Relaxed point defects in FeCoTi2 (Fm-3m)

Each is one defect in a periodic cell, named by the atoms that it adds and removes. Nearby atoms may have rearranged, and its site needn't be the most stable one. Unless it was free, the lattice is the bulk crystal's, which may come from another functional.

One Ti vacancy (Co16Fe16Ti31, net moment 17.4 μB), relaxed in r2SCAN:
63
Lattice="-5.9615 5.9615 -5.9615 5.9615 5.9615 -5.9615 5.9615 -5.9615 -5.9615" pbc="T T T"
Ti 4.473 4.473 -13.421
Ti 1.443 1.443 -13.319
Co 2.993 0.007 -11.915
Fe 5.957 0.002 -11.921
Co 0.007 2.993 -11.915
Fe 2.957 2.957 -11.912
Co 5.959 2.977 -11.923
Fe 8.956 2.966 -11.926
Fe 0.002 5.957 -11.921
Co 2.977 5.959 -11.923
Fe 2.966 8.956 -11.926
Ti 1.443 -1.396 -10.48
Ti -1.396 1.443 -10.48
Fe 1.49 1.49 -10.433
Ti 4.443 1.492 -10.43
Ti 7.465 1.488 -10.435
Ti 1.492 4.443 -10.43
Ti 4.471 4.471 -10.436
Ti 7.454 4.466 -10.439
Ti 1.488 7.465 -10.435
Ti 4.466 7.454 -10.439
Fe 2.957 0.01 -8.965
Fe 8.956 -0.003 -8.957
Fe 0.01 2.957 -8.965
Co 8.952 2.969 -8.954
Co 5.958 5.958 -8.97
Fe -0.003 8.956 -8.957
Co 2.969 8.952 -8.954
Co 0.007 0.007 -8.929
Co 5.959 0 -8.946
Co 2.982 2.982 -8.941
Fe 5.959 2.981 -8.942
Co 0 5.959 -8.946
Fe 2.981 5.959 -8.942
Ti 1.492 -1.494 -7.462
Ti 7.454 -1.501 -7.455
Ti -1.494 1.492 -7.462
Ti 1.492 1.492 -7.48
Ti 4.471 1.487 -7.452
Ti 7.454 1.483 -7.457
Ti 1.487 4.471 -7.452
Ti 7.432 4.467 -7.455
Ti 4.467 7.432 -7.455
Ti -1.501 7.454 -7.455
Ti 1.483 7.454 -7.457
Ti 4.473 -1.498 -7.45
Ti -1.498 4.473 -7.45
Ti 4.489 4.489 -7.434
Fe 0.002 0.002 -5.966
Co 2.977 0 -5.964
Co 0 2.977 -5.964
Fe 2.981 2.981 -5.964
Co 5.958 2.953 -5.965
Co 2.953 5.958 -5.965
Ti 4.468 -1.501 -4.469
Ti 1.488 1.488 -4.457
Ti 4.466 1.483 -4.469
Ti -1.501 4.468 -4.469
Ti 1.483 4.466 -4.469
Ti 4.467 4.467 -4.491
Fe 2.966 -0.003 -2.967
Fe -0.003 2.966 -2.967
Co 2.969 2.969 -2.971

One Fe vacancy (Co16Fe15Ti32, net moment 13.6 μB), relaxed in r2SCAN:
63
Lattice="-5.9615 5.9615 -5.9615 5.9615 5.9615 -5.9615 5.9615 -5.9615 -5.9615" pbc="T T T"
Ti 4.469 4.469 -13.416
Fe 2.972 2.972 -11.923
Co 5.961 2.981 -11.923
Co 2.981 5.961 -11.923
Ti 1.465 1.465 -10.458
Ti 4.468 1.492 -10.431
Ti 7.455 1.492 -10.431
Ti 1.492 4.468 -10.431
Ti 4.469 4.469 -10.43
Ti 1.492 7.455 -10.431
Fe 2.972 0 -8.951
Fe 8.951 0 -8.951
Fe 0 2.972 -8.951
Fe 0 8.951 -8.951
Co 0 0 -8.91
Co 5.961 0 -8.942
Co 2.981 2.981 -8.942
Fe 5.961 2.989 -8.934
Co 0 5.961 -8.942
Fe 2.989 5.961 -8.934
Ti 1.492 -1.492 -7.455
Ti 4.469 -1.493 -7.454
Ti 7.454 -1.493 -7.454
Ti -1.492 1.492 -7.455
Ti 1.492 1.492 -7.455
Ti 4.469 1.493 -7.454
Ti 7.454 1.493 -7.454
Ti -1.493 4.469 -7.454
Ti 1.493 4.469 -7.454
Ti -1.493 7.454 -7.454
Ti 1.493 7.454 -7.454
Ti 4.496 4.496 -7.427
Fe 2.989 -2.989 -5.961
Co 5.961 -2.948 -5.961
Fe 0 0 -5.961
Co 2.981 0 -5.961
Fe 5.961 0 -5.961
Co 5.961 2.948 -5.961
Fe -2.989 2.989 -5.961
Co 0 2.981 -5.961
Fe 2.989 2.989 -5.961
Co -2.948 5.961 -5.961
Fe 0 5.961 -5.961
Co 2.948 5.961 -5.961
Ti 4.496 -4.496 -4.496
Ti 1.492 -1.492 -4.468
Ti 4.469 -1.493 -4.469
Ti -1.492 1.492 -4.468
Ti 1.492 1.492 -4.468
Ti 4.469 1.493 -4.469
Ti -4.496 4.496 -4.496
Ti -1.493 4.469 -4.469
Ti 1.493 4.469 -4.469
Ti 4.496 4.496 -4.496
Co 2.981 -2.981 -2.981
Co 0 0 -3.013
Fe 2.972 0 -2.972
Co -2.981 2.981 -2.981
Fe 0 2.972 -2.972
Co 2.981 2.981 -2.981
Ti 1.465 -1.465 -1.465
Ti -1.465 1.465 -1.465
Ti 1.465 1.465 -1.465

One Co vacancy (Co15Fe16Ti32, net moment 12.8 μB), relaxed in r2SCAN:
63
Lattice="-5.9615 5.9615 -5.9615 5.9615 5.9615 -5.9615 5.9615 -5.9615 -5.9615" pbc="T T T"
Ti 4.474 4.474 -13.41
Fe 2.981 2.981 -11.954
Co 2.981 0.005 -11.918
Co 0.005 2.981 -11.918
Co 5.956 2.981 -11.918
Co 2.981 5.956 -11.918
Ti 1.523 1.523 -10.4
Ti 4.439 1.523 -10.4
Ti 7.448 1.487 -10.436
Ti 1.523 4.439 -10.4
Ti 4.439 4.439 -10.4
Ti 1.487 7.448 -10.436
Co 0.005 0.005 -8.942
Fe 2.981 -0.031 -8.942
Co 5.956 0.005 -8.942
Fe 8.942 0 -8.942
Fe -0.031 2.981 -8.942
Fe 5.993 2.981 -8.942
Co 0.005 5.956 -8.942
Fe 2.981 5.993 -8.942
Co 5.956 5.956 -8.942
Fe 0 8.942 -8.942
Ti 1.523 1.523 -7.484
Ti 4.439 1.523 -7.484
Ti 1.523 4.439 -7.484
Ti 4.439 4.439 -7.484
Ti 1.487 -1.487 -7.449
Ti 4.474 -1.487 -7.449
Ti 7.449 -1.487 -7.448
Ti -1.487 1.487 -7.449
Ti 7.448 1.487 -7.449
Ti -1.487 4.474 -7.449
Ti -1.487 7.449 -7.448
Ti 1.487 7.448 -7.449
Fe 2.981 -2.981 -5.961
Fe 0 0 -5.961
Co 2.981 0.005 -5.967
Fe 5.961 0 -5.961
Fe -2.981 2.981 -5.961
Co 0.005 2.981 -5.967
Co 5.956 2.981 -5.967
Fe 0 5.961 -5.961
Co 2.981 5.956 -5.967
Fe 2.981 2.981 -5.93
Ti 4.475 -4.474 -4.474
Ti 1.487 -1.487 -4.474
Ti 4.475 -1.487 -4.474
Ti -1.487 1.487 -4.474
Ti 1.487 1.487 -4.475
Ti 4.474 1.487 -4.475
Ti -4.474 4.475 -4.474
Ti -1.487 4.475 -4.474
Ti 1.487 4.474 -4.475
Ti 4.474 4.474 -4.475
Co 2.981 -2.981 -2.981
Fe 2.981 0 -2.981
Co -2.981 2.981 -2.981
Fe 0 2.981 -2.981
Co 2.981 2.981 -2.981
Ti 1.487 -1.487 -1.487
Ti -1.487 1.487 -1.487
Ti 1.487 1.487 -1.487
Fe 0 0 0
